Relaxed structures: Pnma PtSi(101) on P63/mmc Hf(0001)

4 cells of PtSi(101) on 14 of Hf(0001), with [10-1] along [5-4-10]; the film is strained by +3.1% and +1.1% in the plane and −1.5% along its normal. The learned potential PET-MAD placed the film on the substrate, for up to three pairs of terminations. DFT then relaxed up to 6 Å on each side of the interface, with the rest of the substrate held and the rest of the film rigid, and the same atoms of each slab alone.

The strained slab of Pnma PtSi(101) alone (48 Pt and 48 Si atoms), relaxed in r2SCAN+rVV10:
96
Lattice="-1.5914 8.269 0 -14.3223 -2.7563 0 0 0 24" pbc="T T F"
Pt -11.792 3.177 6.931
Pt -8.23 3.863 6.93
Si -13.884 4.35 6.87
Pt -4.662 4.528 6.934
Si -10.311 5.044 6.872
Pt -1.034 5.229 6.934
Si -6.739 5.727 6.871
Si -3.147 6.39 6.884
Pt -12.795 -1.486 7.056
Pt -9.213 -0.792 7.054
Pt -5.632 -0.106 7.055
Pt -2.053 0.57 7.063
Si -13.275 0.911 7.5
Si -9.687 1.607 7.5
Si -6.099 2.295 7.497
Si -2.529 2.971 7.501
Si -11.085 -0.727 8.4
Si -7.503 -0.036 8.4
Si -3.926 0.646 8.406
Si -0.341 1.334 8.403
Si -11.995 3.977 9.098
Si -8.415 4.667 9.098
Si -4.836 5.347 9.096
Si -1.249 6.036 9.096
Pt -11.549 1.554 9.3
Pt -7.96 2.246 9.301
Pt -4.377 2.929 9.314
Pt -0.811 3.615 9.309
Pt -14.085 5.182 9.338
Pt -10.503 5.878 9.338
Pt -6.919 6.564 9.338
Pt -3.338 7.24 9.335
Pt -11.054 -0.892 10.803
Pt -7.472 -0.202 10.803
Pt -3.891 0.48 10.807
Pt -0.31 1.17 10.806
Pt -13.644 2.837 10.883
Pt -10.062 3.528 10.881
Pt -6.48 4.218 10.884
Pt -2.901 4.908 10.888
Si -13.169 0.424 10.963
Si -9.588 1.115 10.962
Si -6.008 1.802 10.964
Si -2.427 2.489 10.966
Si -14.117 5.291 11.666
Si -10.536 5.98 11.666
Si -6.955 6.669 11.666
Si -3.375 7.358 11.666
Si -11.918 3.541 12.412
Si -8.338 4.23 12.412
Si -4.757 4.919 12.412
Si -1.177 5.608 12.412
Si -11.258 0.1 13.132
Si -7.678 0.789 13.132
Si -4.097 1.479 13.132
Si -0.517 2.168 13.132
Pt -12.39 5.946 13.232
Pt -8.809 6.635 13.232
Pt -5.229 7.324 13.232
Pt -1.648 8.013 13.232
Pt -13.364 1.405 13.293
Pt -9.784 2.094 13.293
Pt -6.203 2.783 13.293
Pt -2.623 3.472 13.293
Pt -12.91 -1 14.803
Pt -9.329 -0.311 14.803
Pt -5.749 0.378 14.803
Pt -2.168 1.067 14.803
Pt -11.921 3.578 14.755
Pt -8.34 4.268 14.755
Pt -4.76 4.957 14.755
Pt -1.179 5.646 14.755
Si -14.015 4.804 14.99
Si -10.435 5.493 14.99
Si -6.854 6.183 14.99
Si -3.274 6.872 14.99
Si -13.348 1.295 15.71
Si -9.768 1.984 15.71
Si -6.187 2.673 15.71
Si -2.606 3.363 15.71
Si -11.162 -0.417 16.605
Si -7.582 0.272 16.605
Si -4.001 0.961 16.605
Si -0.42 1.65 16.605
Pt -11.624 1.977 17.088
Pt -8.043 2.666 17.088
Pt -4.463 3.355 17.088
Pt -0.882 4.045 17.088
Pt -14.197 5.649 17.13
Pt -10.616 6.339 17.13
Pt -7.036 7.028 17.13
Pt -3.455 7.717 17.13
Si -12.099 4.429 17.206
Si -8.519 5.118 17.206
Si -4.938 5.807 17.206
Si -1.358 6.496 17.206
